Relaxed surfaces of Ca3FeRhO6 (R-3c)

Miller indices refer to the conventional cell with roughly a = 9.2 Å, c = 10.8 Å. A slab's termination, or an adsorbate's site, needn't be the most stable one. Unless it was free, the lattice is the bulk crystal's, which may come from another functional.

A (11-20) slab (24 Ca, 8 Fe, 48 O and 8 Rh atoms), relaxed in r2SCAN+U:
88
Lattice="6.3866 0 0 -0.3182 8.9131 0 0 0 32.1104" pbc="T T F"
O 0.423 5.695 7.683
O 2.293 7.675 7.683
Ca 0.894 0.544 7.767
Ca 2.14 3.913 7.767
Ca 4.551 6.685 8.138
O 2.896 1.825 8.3
O 0.138 2.631 8.3
O 5.207 0.111 8.531
O 4.214 4.346 8.531
Fe 4.71 2.228 9.095
Fe 1.358 6.685 9.138
Rh 6.151 4.48 9.153
Rh 2.952 8.889 9.153
O 1.67 4.689 9.857
O 1.045 8.68 9.857
O 5.9 6.246 10.097
O 3.202 7.123 10.097
Ca 1.517 2.228 10.448
O 3.876 1.154 10.691
O 5.545 3.303 10.691
Ca 3.751 5.025 10.891
Ca 5.352 8.344 10.891
Ca 0.559 5.048 12.064
Ca 2.157 8.321 12.064
O 0.594 1.178 12.239
O 2.44 3.279 12.239
Ca 4.71 2.228 12.543
O 2.728 6.234 12.853
O -0.013 7.135 12.853
O 4.934 4.737 13.14
O 4.168 8.632 13.14
Rh 0.001 0.001 13.771
Fe 1.517 2.228 13.785
Rh 3.033 4.456 13.771
Fe 4.551 6.685 13.766
O 1.903 0.281 14.4
O 1.131 4.176 14.4
O 6.085 1.777 14.686
O 3.336 2.68 14.686
Ca 1.358 6.685 14.963
O 3.631 5.629 15.305
O 5.472 7.741 15.305
Ca 3.937 0.585 15.451
Ca 5.484 3.872 15.451
Ca 0.743 0.585 16.659
Ca 2.291 3.872 16.659
O 0.438 5.629 16.806
O 2.278 7.741 16.806
Ca 4.551 6.685 17.147
O 2.892 1.777 17.424
O 0.143 2.68 17.424
O 5.096 0.281 17.711
O 4.324 4.176 17.711
Rh 3.195 0.001 18.34
Fe 4.71 2.228 18.325
Rh 6.226 4.456 18.34
Fe 1.358 6.685 18.344
O 1.741 4.737 18.97
O 0.975 8.632 18.97
O 5.922 6.234 19.257
O 3.181 7.135 19.257
Ca 1.517 2.228 19.568
O 3.788 1.178 19.872
O 5.633 3.279 19.872
Ca 3.752 5.048 20.046
Ca 5.35 8.321 20.046
Ca 0.557 5.025 21.219
Ca 2.158 8.344 21.219
O 0.683 1.154 21.42
O 2.352 3.303 21.42
Ca 4.71 2.228 21.663
O 2.707 6.246 22.014
O 0.009 7.123 22.014
O 4.864 4.689 22.254
O 4.239 8.68 22.254
Fe 1.517 2.228 23.016
Rh 2.958 4.48 22.958
Fe 4.551 6.685 22.973
Rh -0.242 8.889 22.958
O 2.013 0.111 23.579
O 1.021 4.346 23.579
O 6.089 1.825 23.81
O 3.332 2.631 23.81
Ca 1.358 6.685 23.972
Ca 4.087 0.544 24.343
Ca 5.334 3.913 24.343
O 3.616 5.695 24.428
O 5.486 7.675 24.428

A (12-32) slab (24 Ca, 8 Fe, 48 O and 8 Rh atoms), relaxed in r2SCAN+U:
88
Lattice="8.9187 0 0 0.2279 11.151 0 0 0 25.6831" pbc="T T F"
O 3.234 8.187 7.778
Fe 2.524 10.007 7.832
O 4.273 10.811 7.809
O 0.917 10.86 7.965
Ca 4.926 6.603 8.143
O 6.354 8.516 8.329
Ca 6.636 11.054 8.321
Ca 0.732 1.843 8.617
O 5.595 2.031 8.66
O 2.69 2.771 8.686
Rh 4.386 3.72 8.854
Rh 4.563 9.197 9.012
O 6.189 4.796 9.087
O 3.364 5.412 9.353
Ca 8.201 5.644 9.486
O 8.818 7.955 9.682
Ca 3.76 0.972 9.793
Ca 2.278 7.368 9.765
O 2.81 9.823 9.836
O 7.756 0.91 9.965
Fe 6.646 2.905 10.002
O 8.615 3.493 9.995
O 4.819 7.683 10.299
Fe 6.808 8.365 10.253
O 5.773 10.177 10.294
Ca 0.634 10.257 10.367
O 4.682 3.374 10.732
O 1.655 1.263 10.753
Ca 2.19 3.868 10.805
Ca 4.989 5.678 11.274
O 1.084 5.778 11.277
O 7.147 6.535 11.318
Rh 8.789 1.943 11.378
Rh 8.934 7.436 11.639
O 7.805 9.106 11.905
Ca 3.917 9.298 11.942
O 6.983 2.604 12.02
O 1.831 8.253 11.997
Ca 6.541 0.055 12.072
O 4.053 0.769 12.11
O 0.034 0.384 12.632
Fe 2.048 1.075 12.709
Ca 8.254 4.7 12.69
O 0.985 2.858 12.838
O 3.247 4.735 12.846
Ca 4.896 2.894 12.994
Fe 2.183 6.519 12.974
O 4.198 7.21 13.051
O 0.179 6.825 13.573
Ca 6.61 7.539 13.611
O 6.167 4.99 13.663
Ca 0.543 9.447 13.741
O 2.628 10.491 13.686
O 5.573 9.638 13.778
Rh 4.216 0.157 14.044
Rh 4.361 5.651 14.305
O 6.003 1.059 14.365
O 3.148 1.816 14.406
Ca 8.161 1.915 14.409
Ca 2.042 3.726 14.879
O 2.577 6.331 14.93
O 8.468 4.219 14.951
Ca 3.825 8.488 15.316
O 7.605 8.568 15.389
Fe 6.57 10.38 15.43
O 8.559 11.062 15.384
O 4.536 4.1 15.688
Fe 6.504 4.688 15.681
O 5.394 6.683 15.718
O 1.649 8.921 15.847
Ca 1.954 0.226 15.918
Ca 0.471 6.622 15.891
O 4.56 10.79 16.001
Ca 4.949 1.95 16.197
O 0.867 2.181 16.33
O 6.961 2.798 16.596
Rh 8.816 9.548 16.672
Rh 8.764 3.873 16.829
O 1.542 4.823 16.997
O 7.555 5.562 17.023
Ca 3.499 5.751 17.066
Ca 6.742 7.69 17.362
O 7.024 10.229 17.354
Ca 8.224 0.991 17.54
O 3.543 7.885 17.718
O 0.186 7.933 17.874
Fe 1.935 8.737 17.851
O 1.225 10.558 17.905
